Relaxed structures from a DFT study of Ta on Nb's site at the 1/2⟨111⟩ edge dislocation in Nb (Im-3m)

They can include metastable forms and reference structures, such as a clean host or a free molecule. Learned potentials proposed many of the starting structures, and made any amorphous part.

The defect in the dipole's cell (Nb413Ta), relaxed in PBEsol with the first 233 atoms held:
414
Lattice="32.6508 0 0 0.5205 27.8185 -2.6723 0 0 8.0168" pbc="T T T"
Nb 3.41 17.716 -1.375
Nb 6.192 17.789 -1.361
Nb 11.954 26.943 -1.353
Nb 9.033 27.004 -1.351
Nb 8.995 17.804 -1.336
Nb 3.279 22.367 -1.34
Nb 6.155 22.422 -1.344
Nb 9.017 22.437 -1.348
Nb 32.827 26.71 -1.335
Nb 3.171 26.859 -1.346
Nb 6.121 26.969 -1.348
Nb 3.302 5.685 -0.053
Nb 6.39 5.885 -0.086
Nb 30.233 0.993 -0.014
Nb 0.581 1.146 -0.026
Nb 15.481 1.141 0.003
Nb 3.584 1.307 -0.032
Nb 12.477 1.31 0.004
Nb 6.557 1.438 -0.029
Nb 9.505 1.443 -0.002
Nb 21.5 5.403 -0.008
Nb 24.36 5.384 -0.013
Nb 27.224 5.407 -0.016
Nb 18.624 5.462 0.002
Nb 30.104 5.469 -0.021
Nb 0.351 5.561 -0.037
Nb 15.724 5.557 0.021
Nb 12.765 5.692 0.037
Nb 29.946 10.129 0.016
Nb 32.67 10.267 0.012
Nb 2.693 10.448 0
Nb 13.425 10.468 -0.014
Nb 5.356 10.669 -0.003
Nb 10.761 10.688 -0.009
Nb 8.059 10.792 -0.005
Nb 2.559 15.285 -0.034
Nb 5.293 15.411 -0.029
Nb 10.831 15.423 0.014
Nb 8.061 15.461 -0.008
Nb 2.405 20.04 -0.023
Nb 5.227 20.105 -0.019
Nb 8.063 20.132 -0.009
Nb 10.899 20.116 -0.001
Nb 2.25 24.59 0.007
Nb 5.172 24.683 -0.001
Nb 8.065 24.728 -0.011
Nb 10.952 24.707 -0.021
Nb 9.659 5.895 0.06
Nb 4.67 8.166 1.25
Nb 7.227 8.385 1.241
Nb 20.5 3.145 1.339
Nb 23.394 3.094 1.328
Nb 26.281 3.11 1.319
Nb 17.57 3.249 1.349
Nb 29.187 3.184 1.31
Nb 32.135 3.3 1.299
Nb 2.482 3.455 1.286
Nb 5.515 3.633 1.29
Nb 8.533 3.694 1.328
Nb 20.587 7.726 1.312
Nb 23.418 7.691 1.316
Nb 26.255 7.699 1.328
Nb 29.085 7.746 1.334
Nb 17.778 7.8 1.318
Nb 31.895 7.833 1.331
Nb 15.009 7.916 1.344
Nb 2.006 7.959 1.305
Nb 1.711 12.812 1.332
Nb 4.395 12.996 1.317
Nb 12.624 12.958 1.338
Nb 7.131 13.103 1.322
Nb 9.905 13.091 1.343
Nb 1.579 17.634 1.296
Nb 4.333 17.747 1.3
Nb 7.125 17.8 1.319
Nb 9.928 17.796 1.343
Nb 1.353 22.313 1.34
Nb 4.239 22.39 1.33
Nb 7.11 22.431 1.327
Nb 9.97 22.432 1.323
Nb 1.178 26.762 1.334
Nb 4.16 26.903 1.324
Nb 12.938 26.906 1.319
Nb 7.095 26.991 1.324
Nb 10.002 26.994 1.32
Nb 14.587 3.4 1.363
Nb 11.556 3.588 1.361
Nb 12.324 8.103 1.392
Nb 9.76 8.363 1.449
Nb 1.583 1.199 2.643
Nb 4.579 1.356 2.639
Nb 7.54 1.46 2.65
Nb 31.067 5.497 2.647
Nb 1.327 5.598 2.631
Nb 4.307 5.744 2.611
Nb 7.445 5.911 2.619
Nb 0.761 15.171 2.644
Nb 3.465 15.334 2.638
Nb 6.213 15.436 2.649
Nb 3.344 20.066 2.65
Nb 11.918 24.685 2.648
Nb 31.23 1.042 2.654
Nb 13.477 1.254 2.675
Nb 10.491 1.409 2.674
Nb 19.585 5.438 2.669
Nb 22.454 5.392 2.662
Nb 25.314 5.388 2.658
Nb 28.182 5.424 2.655
Nb 16.697 5.521 2.687
Nb 13.761 5.641 2.702
Nb 10.708 5.841 2.738
Nb 30.86 10.171 2.688
Nb 0.913 10.322 2.68
Nb 14.311 10.4 2.653
Nb 3.578 10.52 2.668
Nb 11.655 10.622 2.663
Nb 6.257 10.727 2.669
Nb 8.96 10.781 2.669
Nb 11.748 15.392 2.689
Nb 8.987 15.458 2.673
Nb 6.172 20.118 2.656
Nb 9.008 20.131 2.667
Nb 32.925 24.504 2.688
Nb 3.228 24.626 2.676
Nb 6.139 24.705 2.668
Nb 9.026 24.729 2.659
Nb 5.519 8.267 3.889
Nb 21.468 3.121 4.008
Nb 24.356 3.092 3.997
Nb 27.246 3.13 3.988
Nb 18.552 3.208 4.018
Nb 30.165 3.218 3.98
Nb 0.478 3.348 3.967
Nb 15.587 3.345 4.031
Nb 3.492 3.516 3.958
Nb 12.568 3.525 4.036
Nb 6.523 3.672 3.973
Nb 9.539 3.677 4.014
Nb 21.529 7.71 3.985
Nb 24.364 7.689 3.992
Nb 27.2 7.711 4.003
Nb 18.711 7.77 3.987
Nb 30.025 7.771 4.008
Nb 0.172 7.871 3.996
Nb 15.926 7.873 4.006
Nb 2.905 8.016 3.965
Nb 13.208 8.029 4.043
Nb 8.07 8.384 3.988
Nb 32.579 12.689 4.011
Nb 2.602 12.876 4
Nb 5.299 13.046 3.986
Nb 8.057 13.111 4.001
Nb 10.819 13.059 4.019
Nb 2.492 17.678 3.969
Nb 5.261 17.772 3.977
Nb 8.06 17.805 4
Nb 10.86 17.782 4.021
Nb 2.317 22.342 4.008
Nb 5.198 22.408 4.001
Nb 8.063 22.436 3.999
Nb 10.923 22.423 3.994
Nb 31.825 26.657 4.012
Nb 2.176 26.812 4.002
Nb 5.144 26.94 3.997
Nb 13.928 26.86 3.991
Nb 8.065 27.003 3.995
Nb 10.976 26.972 3.992
Nb 10.613 8.295 4.126
Nb 29.24 0.946 5.333
Nb 32.231 1.093 5.322
Nb 14.479 1.197 5.348
Nb 2.585 1.254 5.315
Nb 5.571 1.402 5.312
Nb 11.483 1.362 5.349
Nb 8.523 1.462 5.334
Nb 20.543 5.418 5.339
Nb 23.407 5.386 5.333
Nb 26.268 5.395 5.329
Nb 29.142 5.445 5.326
Nb 32.032 5.528 5.313
Nb 2.31 5.639 5.299
Nb 5.342 5.82 5.266
Nb 15.199 10.337 5.321
Nb 1.804 10.383 5.349
Nb 12.541 10.544 5.335
Nb 4.464 10.599 5.34
Nb 9.86 10.743 5.339
Nb 7.158 10.771 5.339
Nb 1.658 15.23 5.313
Nb 4.376 15.377 5.312
Nb 7.136 15.454 5.328
Nb 1.47 20.009 5.324
Nb 4.285 20.088 5.324
Nb 7.117 20.128 5.332
Nb 9.954 20.126 5.343
Nb 4.203 24.656 5.346
Nb 7.102 24.72 5.337
Nb 9.988 24.722 5.328
Nb 17.661 5.49 5.352
Nb 14.746 5.596 5.37
Nb 11.752 5.76 5.393
Nb 8.58 5.912 5.356
Nb 31.768 10.217 5.36
Nb 9.91 15.445 5.353
Nb 1.266 24.55 5.356
Nb 31.147 3.257 6.648
Nb 1.477 3.4 6.634
Nb 4.504 3.579 6.631
Nb 3.794 8.084 6.621
Nb 6.368 8.347 6.551
Nb 22.432 3.104 6.676
Nb 25.318 3.097 6.667
Nb 19.529 3.174 6.687
Nb 28.215 3.155 6.657
Nb 16.581 3.294 6.699
Nb 13.58 3.459 6.709
Nb 10.547 3.64 6.699
Nb 7.53 3.692 6.659
Nb 19.647 7.746 6.658
Nb 22.473 7.699 6.658
Nb 25.31 7.691 6.669
Nb 28.143 7.726 6.677
Nb 16.848 7.834 6.669
Nb 30.961 7.8 6.679
Nb 1.093 7.912 6.66
Nb 14.101 7.968 6.701
Nb 8.903 8.386 6.742
Nb 0.82 12.751 6.68
Nb 3.497 12.938 6.667
Nb 11.725 13.014 6.689
Nb 6.211 13.083 6.66
Nb 8.982 13.107 6.681
Nb 11.458 8.194 6.768
Nb 25.28 17.046 -1.352
Nb 22.581 17.094 -1.359
Nb 27.98 17.198 -1.353
Nb 19.903 17.3 -1.355
Nb 30.641 17.417 -1.362
Nb 0.673 17.587 -1.374
Nb 23.809 21.916 -1.384
Nb 20.653 22.082 -1.408
Nb 17.67 22.24 -1.386
Nb 14.759 22.344 -1.366
Nb 11.879 22.41 -1.353
Nb 23.891 26.363 -1.351
Nb 20.928 26.476 -1.362
Nb 17.929 26.644 -1.362
Nb 14.925 26.81 -1.356
Nb 17.242 17.502 -1.337
Nb 14.544 17.657 -1.322
Nb 11.788 17.762 -1.32
Nb 27.059 21.979 -1.272
Nb 30.104 22.167 -1.31
Nb 33.039 22.281 -1.326
Nb 26.842 26.408 -1.326
Nb 29.824 26.55 -1.328
Nb 21.829 19.547 -0.15
Nb 19.226 19.812 -0.061
Nb 19.841 24.315 -0.051
Nb 24.353 0.816 -0.008
Nb 21.44 0.859 -0.006
Nb 27.271 0.87 -0.011
Nb 18.483 0.978 -0.005
Nb 21.574 10.046 -0.039
Nb 24.372 10.017 -0.019
Nb 27.172 10.043 0.005
Nb 18.805 10.136 -0.042
Nb 16.09 10.279 -0.03
Nb 24.377 14.712 -0.021
Nb 21.62 14.776 -0.036
Nb 27.139 14.764 -0.001
Nb 18.927 14.943 -0.02
Nb 29.842 14.924 -0.013
Nb 16.255 15.133 -0.001
Nb 32.517 15.111 -0.025
Nb 13.565 15.305 0.015
Nb 24.38 19.45 -0.006
Nb 29.537 19.784 0.026
Nb 32.262 19.935 -0.008
Nb 16.505 19.961 -0.023
Nb 13.718 20.062 -0.002
Nb 25.886 24.143 0.01
Nb 22.87 24.153 -0.032
Nb 28.915 24.286 0.029
Nb 16.825 24.494 -0.045
Nb 31.932 24.456 0.021
Nb 13.863 24.627 -0.032
Nb 26.936 19.525 0.106
Nb 21.7 21.987 1.249
Nb 20.691 12.441 1.293
Nb 23.449 12.367 1.308
Nb 26.222 12.379 1.333
Nb 28.975 12.471 1.346
Nb 17.977 12.586 1.301
Nb 31.684 12.629 1.341
Nb 15.299 12.769 1.318
Nb 23.481 17.05 1.313
Nb 26.184 17.083 1.32
Nb 20.791 17.227 1.319
Nb 28.868 17.274 1.319
Nb 18.131 17.439 1.329
Nb 31.531 17.478 1.306
Nb 15.45 17.61 1.347
Nb 18.654 22.199 1.281
Nb 15.722 22.314 1.299
Nb 12.837 22.393 1.316
Nb 21.921 26.424 1.311
Nb 24.874 26.359 1.332
Nb 27.832 26.451 1.347
Nb 18.932 26.585 1.311
Nb 30.825 26.605 1.343
Nb 15.925 26.756 1.313
Nb 12.712 17.734 1.353
Nb 24.94 21.913 1.358
Nb 28.098 22.055 1.382
Nb 31.088 22.209 1.356
Ta 22.685 19.475 2.522
Nb 22.504 10.03 2.639
Nb 19.723 10.099 2.63
Nb 16.988 10.227 2.637
Nb 22.533 14.743 2.638
Nb 19.819 14.883 2.645
Nb 20.095 19.739 2.591
Nb 17.419 19.921 2.641
Nb 20.852 24.248 2.621
Nb 17.821 24.441 2.622
Nb 14.843 24.589 2.637
Nb 22.414 0.834 2.666
Nb 25.322 0.825 2.663
Nb 19.475 0.929 2.667
Nb 28.252 0.905 2.662
Nb 16.484 1.085 2.673
Nb 25.306 10.019 2.662
Nb 28.101 10.065 2.683
Nb 25.303 14.718 2.66
Nb 28.046 14.808 2.669
Nb 30.734 14.987 2.655
Nb 17.145 15.07 2.665
Nb 14.466 15.252 2.683
Nb 25.248 19.441 2.739
Nb 30.438 19.843 2.686
Nb 0.538 19.975 2.656
Nb 14.651 20.034 2.667
Nb 11.84 20.103 2.672
Nb 23.877 24.133 2.655
Nb 26.894 24.175 2.695
Nb 29.925 24.348 2.701
Nb 27.794 19.622 2.751
Nb 22.744 21.937 3.919
Nb 19.645 22.147 3.947
Nb 21.606 12.408 3.968
Nb 24.373 12.362 3.988
Nb 27.144 12.401 4.011
Nb 18.876 12.532 3.969
Nb 29.883 12.518 4.019
Nb 16.189 12.707 3.984
Nb 13.518 12.896 4.003
Nb 24.38 17.039 3.986
Nb 27.084 17.133 3.992
Nb 21.682 17.158 3.987
Nb 29.753 17.349 3.988
Nb 19.016 17.374 3.996
Nb 32.425 17.535 3.974
Nb 16.349 17.559 4.014
Nb 13.63 17.698 4.025
Nb 29.11 22.119 4.043
Nb 32.067 22.247 4.025
Nb 16.692 22.28 3.965
Nb 13.797 22.371 3.984
Nb 22.907 26.387 3.987
Nb 25.857 26.375 4.014
Nb 19.932 26.529 3.982
Nb 28.826 26.499 4.019
Nb 16.927 26.7 3.983
Nb 26.012 21.925 4.075
Nb 23.554 19.449 5.241
Nb 20.993 19.655 5.227
Nb 23.385 0.819 5.338
Nb 26.294 0.844 5.334
Nb 20.46 0.889 5.339
Nb 17.485 1.03 5.343
Nb 23.437 10.02 5.317
Nb 26.24 10.028 5.343
Nb 20.646 10.069 5.303
Nb 17.893 10.179 5.306
Nb 23.453 14.723 5.315
Nb 26.225 14.731 5.339
Nb 20.717 14.823 5.311
Nb 28.946 14.863 5.337
Nb 18.035 15.009 5.332
Nb 31.625 15.049 5.323
Nb 15.361 15.194 5.349
Nb 18.335 19.872 5.301
Nb 31.344 19.893 5.347
Nb 15.581 20.001 5.334
Nb 12.781 20.084 5.344
Nb 24.879 24.127 5.341
Nb 21.86 24.197 5.301
Nb 18.828 24.382 5.292
Nb 15.831 24.544 5.305
Nb 12.888 24.659 5.316
Nb 29.026 10.093 5.359
Nb 12.659 15.353 5.361
Nb 28.656 19.712 5.392
Nb 27.903 24.226 5.373
Nb 30.932 24.404 5.37
Nb 26.085 19.457 5.458
Nb 22.526 12.383 6.644
Nb 19.781 12.483 6.638
Nb 25.298 12.365 6.669
Nb 28.061 12.432 6.688
Nb 17.081 12.645 6.651
Nb 30.785 12.571 6.689
Nb 14.409 12.832 6.669

The defect in the dipole's cell (Nb413Ta), relaxed in PBEsol with the first 233 atoms held:
414
Lattice="32.6508 0 0 0.5205 27.8185 -2.6723 0 0 8.0168" pbc="T T T"
Nb 3.41 17.716 -1.375
Nb 6.192 17.789 -1.361
Nb 11.879 22.409 -1.353
Nb 14.924 26.809 -1.356
Nb 11.954 26.943 -1.353
Nb 9.033 27.004 -1.351
Nb 8.995 17.804 -1.336
Nb 11.789 17.762 -1.32
Nb 3.279 22.367 -1.34
Nb 6.155 22.422 -1.344
Nb 9.017 22.437 -1.348
Nb 32.827 26.71 -1.335
Nb 3.171 26.859 -1.346
Nb 6.121 26.969 -1.348
Nb 3.302 5.685 -0.053
Nb 6.39 5.885 -0.086
Nb 30.233 0.993 -0.014
Nb 0.581 1.146 -0.026
Nb 15.481 1.141 0.003
Nb 3.584 1.307 -0.032
Nb 12.477 1.31 0.004
Nb 6.557 1.438 -0.029
Nb 9.505 1.443 -0.002
Nb 21.5 5.403 -0.008
Nb 24.36 5.384 -0.013
Nb 27.224 5.407 -0.016
Nb 18.624 5.462 0.002
Nb 30.104 5.469 -0.021
Nb 0.351 5.561 -0.037
Nb 15.724 5.557 0.021
Nb 12.765 5.692 0.037
Nb 16.091 10.279 -0.03
Nb 32.67 10.267 0.012
Nb 2.693 10.448 0
Nb 13.425 10.468 -0.014
Nb 5.356 10.669 -0.003
Nb 10.761 10.688 -0.009
Nb 8.059 10.792 -0.005
Nb 2.559 15.285 -0.034
Nb 5.293 15.411 -0.029
Nb 10.831 15.423 0.014
Nb 8.061 15.461 -0.008
Nb 2.405 20.04 -0.023
Nb 5.227 20.105 -0.019
Nb 8.063 20.132 -0.009
Nb 10.899 20.116 -0.001
Nb 2.25 24.59 0.007
Nb 5.172 24.683 -0.001
Nb 8.065 24.728 -0.011
Nb 10.952 24.707 -0.021
Nb 9.659 5.895 0.06
Nb 4.67 8.166 1.25
Nb 7.227 8.385 1.241
Nb 20.5 3.145 1.339
Nb 23.394 3.094 1.328
Nb 26.281 3.11 1.319
Nb 17.57 3.249 1.349
Nb 29.187 3.184 1.31
Nb 32.135 3.3 1.299
Nb 2.482 3.455 1.286
Nb 5.515 3.633 1.29
Nb 8.533 3.694 1.328
Nb 20.587 7.726 1.312
Nb 23.418 7.691 1.316
Nb 26.255 7.699 1.328
Nb 29.085 7.746 1.334
Nb 17.778 7.8 1.318
Nb 31.895 7.833 1.331
Nb 15.009 7.916 1.344
Nb 2.006 7.959 1.305
Nb 1.711 12.812 1.332
Nb 4.395 12.996 1.317
Nb 12.624 12.958 1.338
Nb 7.131 13.103 1.322
Nb 9.905 13.091 1.343
Nb 4.333 17.747 1.3
Nb 7.125 17.8 1.319
Nb 9.928 17.796 1.343
Nb 4.239 22.39 1.33
Nb 7.11 22.431 1.327
Nb 9.97 22.432 1.323
Nb 1.178 26.762 1.334
Nb 4.16 26.903 1.324
Nb 12.938 26.906 1.319
Nb 7.095 26.991 1.324
Nb 10.002 26.994 1.32
Nb 14.587 3.4 1.363
Nb 11.556 3.588 1.361
Nb 12.324 8.103 1.392
Nb 9.76 8.363 1.449
Nb 1.583 1.199 2.643
Nb 4.579 1.356 2.639
Nb 7.54 1.46 2.65
Nb 31.067 5.497 2.647
Nb 1.327 5.598 2.631
Nb 4.307 5.744 2.611
Nb 7.445 5.911 2.619
Nb 3.465 15.334 2.638
Nb 6.213 15.436 2.649
Nb 3.344 20.066 2.65
Nb 11.918 24.685 2.648
Nb 31.23 1.042 2.654
Nb 16.484 1.085 2.673
Nb 13.477 1.254 2.675
Nb 10.491 1.409 2.674
Nb 19.585 5.438 2.669
Nb 22.454 5.392 2.662
Nb 25.314 5.388 2.658
Nb 28.182 5.424 2.655
Nb 16.697 5.521 2.687
Nb 13.761 5.641 2.702
Nb 10.708 5.841 2.738
Nb 30.86 10.171 2.688
Nb 0.913 10.322 2.68
Nb 14.311 10.4 2.653
Nb 3.578 10.52 2.668
Nb 11.655 10.622 2.663
Nb 6.257 10.727 2.669
Nb 8.96 10.781 2.669
Nb 11.748 15.392 2.689
Nb 8.987 15.458 2.673
Nb 6.172 20.118 2.656
Nb 9.008 20.131 2.667
Nb 11.842 20.102 2.672
Nb 3.228 24.626 2.676
Nb 6.139 24.705 2.668
Nb 9.026 24.729 2.659
Nb 5.519 8.267 3.889
Nb 21.468 3.121 4.008
Nb 24.356 3.092 3.997
Nb 27.246 3.13 3.988
Nb 18.552 3.208 4.018
Nb 30.165 3.218 3.98
Nb 0.478 3.348 3.967
Nb 15.587 3.345 4.031
Nb 3.492 3.516 3.958
Nb 12.568 3.525 4.036
Nb 6.523 3.672 3.973
Nb 9.539 3.677 4.014
Nb 21.529 7.71 3.985
Nb 24.364 7.689 3.992
Nb 27.2 7.711 4.003
Nb 18.711 7.77 3.987
Nb 30.025 7.771 4.008
Nb 0.172 7.871 3.996
Nb 15.926 7.873 4.006
Nb 2.905 8.016 3.965
Nb 13.208 8.029 4.043
Nb 8.07 8.384 3.988
Nb 2.602 12.876 4
Nb 13.518 12.897 4.004
Nb 5.299 13.046 3.986
Nb 8.057 13.111 4.001
Nb 10.819 13.059 4.019
Nb 2.492 17.678 3.969
Nb 5.261 17.772 3.977
Nb 8.06 17.805 4
Nb 10.86 17.782 4.021
Nb 2.317 22.342 4.008
Nb 5.198 22.408 4.001
Nb 8.063 22.436 3.999
Nb 10.923 22.423 3.994
Nb 2.176 26.812 4.002
Nb 5.144 26.94 3.997
Nb 13.928 26.86 3.991
Nb 8.065 27.003 3.995
Nb 10.976 26.972 3.992
Nb 10.613 8.295 4.126
Nb 32.231 1.093 5.322
Nb 14.479 1.197 5.348
Nb 2.585 1.254 5.315
Nb 5.571 1.402 5.312
Nb 11.483 1.362 5.349
Nb 8.523 1.462 5.334
Nb 20.543 5.418 5.339
Nb 23.407 5.386 5.333
Nb 26.268 5.395 5.329
Nb 29.142 5.445 5.326
Nb 32.032 5.528 5.313
Nb 2.31 5.639 5.299
Nb 5.342 5.82 5.266
Nb 15.199 10.337 5.321
Nb 1.804 10.383 5.349
Nb 12.541 10.544 5.335
Nb 4.464 10.599 5.34
Nb 9.86 10.743 5.339
Nb 7.158 10.771 5.339
Nb 1.658 15.23 5.313
Nb 4.376 15.377 5.312
Nb 7.136 15.454 5.328
Nb 4.285 20.088 5.324
Nb 7.117 20.128 5.332
Nb 9.954 20.126 5.343
Nb 4.203 24.656 5.346
Nb 7.102 24.72 5.337
Nb 9.988 24.722 5.328
Nb 12.888 24.658 5.317
Nb 17.661 5.49 5.352
Nb 14.746 5.596 5.37
Nb 11.752 5.76 5.393
Nb 8.58 5.912 5.356
Nb 31.768 10.217 5.36
Nb 9.91 15.445 5.353
Nb 12.66 15.353 5.362
Nb 1.266 24.55 5.356
Nb 31.147 3.257 6.648
Nb 1.477 3.4 6.634
Nb 4.504 3.579 6.631
Nb 3.794 8.084 6.621
Nb 6.368 8.347 6.551
Nb 22.432 3.104 6.676
Nb 25.318 3.097 6.667
Nb 19.529 3.174 6.687
Nb 28.215 3.155 6.657
Nb 16.581 3.294 6.699
Nb 13.58 3.459 6.709
Nb 10.547 3.64 6.699
Nb 7.53 3.692 6.659
Nb 19.647 7.746 6.658
Nb 22.473 7.699 6.658
Nb 25.31 7.691 6.669
Nb 28.143 7.726 6.677
Nb 16.848 7.834 6.669
Nb 30.961 7.8 6.679
Nb 1.093 7.912 6.66
Nb 14.101 7.968 6.701
Nb 8.903 8.386 6.742
Nb 0.82 12.751 6.68
Nb 3.497 12.938 6.667
Nb 11.725 13.014 6.689
Nb 6.211 13.083 6.66
Nb 8.982 13.107 6.681
Nb 11.458 8.194 6.768
Nb 25.282 17.048 -1.354
Nb 22.581 17.099 -1.357
Nb 27.981 17.196 -1.352
Nb 19.9 17.301 -1.351
Nb 30.641 17.417 -1.361
Nb 0.673 17.586 -1.374
Nb 23.799 21.909 -1.39
Nb 20.647 22.086 -1.404
Nb 17.669 22.242 -1.383
Nb 14.759 22.344 -1.365
Nb 23.891 26.362 -1.351
Nb 20.928 26.476 -1.363
Nb 17.929 26.644 -1.362
Nb 17.242 17.502 -1.335
Nb 14.545 17.657 -1.321
Nb 27.056 21.978 -1.27
Nb 30.104 22.167 -1.31
Nb 33.039 22.282 -1.326
Nb 26.842 26.407 -1.327
Nb 29.823 26.551 -1.328
Nb 21.843 19.556 -0.147
Nb 19.231 19.813 -0.053
Nb 19.838 24.318 -0.051
Nb 24.353 0.816 -0.009
Nb 21.44 0.858 -0.006
Nb 27.271 0.87 -0.011
Nb 18.482 0.978 -0.005
Nb 21.573 10.045 -0.039
Nb 24.372 10.016 -0.019
Nb 27.172 10.042 0.005
Nb 18.805 10.136 -0.041
Nb 29.945 10.129 0.016
Nb 24.378 14.714 -0.021
Nb 21.621 14.775 -0.036
Nb 27.139 14.762 -0.001
Nb 18.926 14.945 -0.018
Nb 29.842 14.924 -0.013
Nb 16.255 15.133 0
Nb 32.517 15.111 -0.025
Nb 13.565 15.306 0.015
Nb 24.396 19.448 -0.026
Nb 29.54 19.784 0.027
Nb 32.263 19.935 -0.008
Nb 16.507 19.963 -0.019
Nb 13.719 20.062 -0.002
Nb 25.885 24.141 0.008
Nb 22.867 24.156 -0.033
Nb 28.914 24.286 0.028
Nb 16.823 24.495 -0.044
Nb 31.932 24.456 0.021
Nb 13.863 24.627 -0.031
Nb 26.94 19.524 0.111
Nb 21.689 22.003 1.249
Nb 20.691 12.44 1.294
Nb 23.449 12.367 1.308
Nb 26.222 12.378 1.333
Nb 28.975 12.472 1.346
Nb 17.977 12.586 1.301
Nb 31.684 12.629 1.342
Nb 15.299 12.769 1.318
Nb 23.481 17.051 1.313
Nb 26.181 17.084 1.32
Nb 20.79 17.223 1.319
Nb 28.867 17.275 1.319
Nb 18.132 17.441 1.331
Nb 31.531 17.479 1.306
Nb 1.579 17.634 1.297
Nb 15.452 17.611 1.348
Nb 18.652 22.198 1.284
Nb 1.353 22.313 1.34
Nb 15.722 22.313 1.3
Nb 12.837 22.392 1.316
Nb 21.921 26.427 1.311
Nb 24.874 26.358 1.332
Nb 27.832 26.451 1.347
Nb 18.931 26.587 1.311
Nb 30.825 26.605 1.343
Nb 15.924 26.756 1.313
Nb 12.712 17.734 1.353
Nb 24.943 21.911 1.352
Nb 28.1 22.056 1.381
Nb 31.089 22.21 1.356
Nb 22.683 19.471 2.522
Nb 22.504 10.029 2.639
Nb 19.723 10.099 2.63
Nb 16.988 10.227 2.637
Nb 22.532 14.741 2.639
Nb 19.82 14.88 2.647
Nb 0.76 15.172 2.644
Nb 20.117 19.742 2.596
Nb 17.424 19.92 2.64
Nb 20.852 24.251 2.623
Nb 17.822 24.441 2.623
Nb 14.843 24.588 2.637
Nb 22.415 0.834 2.666
Nb 25.322 0.825 2.663
Nb 19.475 0.93 2.666
Nb 28.252 0.905 2.662
Nb 25.306 10.019 2.662
Nb 28.101 10.065 2.683
Nb 25.304 14.715 2.659
Nb 28.046 14.809 2.669
Nb 30.734 14.988 2.654
Nb 17.146 15.071 2.667
Nb 14.466 15.253 2.683
Nb 25.22 19.442 2.744
Nb 27.783 19.625 2.747
Nb 30.433 19.844 2.684
Nb 0.536 19.975 2.656
Nb 14.651 20.034 2.668
Nb 23.876 24.132 2.654
Nb 26.894 24.177 2.693
Nb 29.925 24.348 2.701
Nb 32.927 24.506 2.688
Nb 22.749 21.925 3.921
Nb 19.646 22.15 3.948
Nb 21.607 12.407 3.968
Nb 24.374 12.361 3.989
Nb 27.144 12.401 4.011
Nb 18.876 12.532 3.969
Nb 29.883 12.518 4.018
Nb 16.189 12.707 3.985
Nb 32.578 12.69 4.011
Nb 24.381 17.031 3.989
Nb 27.087 17.134 3.99
Nb 21.681 17.156 3.994
Nb 29.753 17.349 3.986
Nb 19.019 17.373 3.998
Nb 32.425 17.536 3.974
Nb 16.351 17.56 4.014
Nb 13.631 17.699 4.025
Nb 29.11 22.12 4.041
Nb 32.067 22.248 4.024
Nb 16.692 22.279 3.965
Nb 13.797 22.37 3.985
Nb 22.908 26.386 3.987
Nb 25.856 26.374 4.013
Nb 19.932 26.529 3.982
Nb 28.825 26.499 4.018
Nb 16.926 26.7 3.984
Nb 31.826 26.658 4.013
Nb 26.012 21.926 4.07
Ta 23.546 19.437 5.24
Nb 20.967 19.655 5.239
Nb 23.385 0.82 5.338
Nb 26.294 0.844 5.334
Nb 20.46 0.89 5.339
Nb 29.24 0.947 5.333
Nb 17.485 1.03 5.343
Nb 23.437 10.02 5.318
Nb 26.24 10.027 5.343
Nb 20.646 10.068 5.303
Nb 17.893 10.179 5.306
Nb 23.453 14.721 5.317
Nb 26.226 14.732 5.34
Nb 20.717 14.825 5.313
Nb 28.947 14.862 5.337
Nb 18.035 15.008 5.333
Nb 31.625 15.049 5.323
Nb 15.362 15.194 5.35
Nb 18.329 19.873 5.303
Nb 31.346 19.893 5.347
Nb 1.47 20.01 5.323
Nb 15.582 20.001 5.334
Nb 12.781 20.084 5.344
Nb 24.879 24.127 5.34
Nb 21.861 24.194 5.3
Nb 18.826 24.383 5.292
Nb 15.83 24.545 5.305
Nb 29.026 10.093 5.359
Nb 28.662 19.712 5.39
Nb 27.902 24.225 5.371
Nb 30.932 24.404 5.37
Nb 26.108 19.461 5.456
Nb 22.526 12.383 6.645
Nb 19.781 12.483 6.639
Nb 25.299 12.365 6.67
Nb 28.061 12.432 6.688
Nb 17.082 12.645 6.652
Nb 30.785 12.571 6.689
Nb 14.409 12.832 6.669
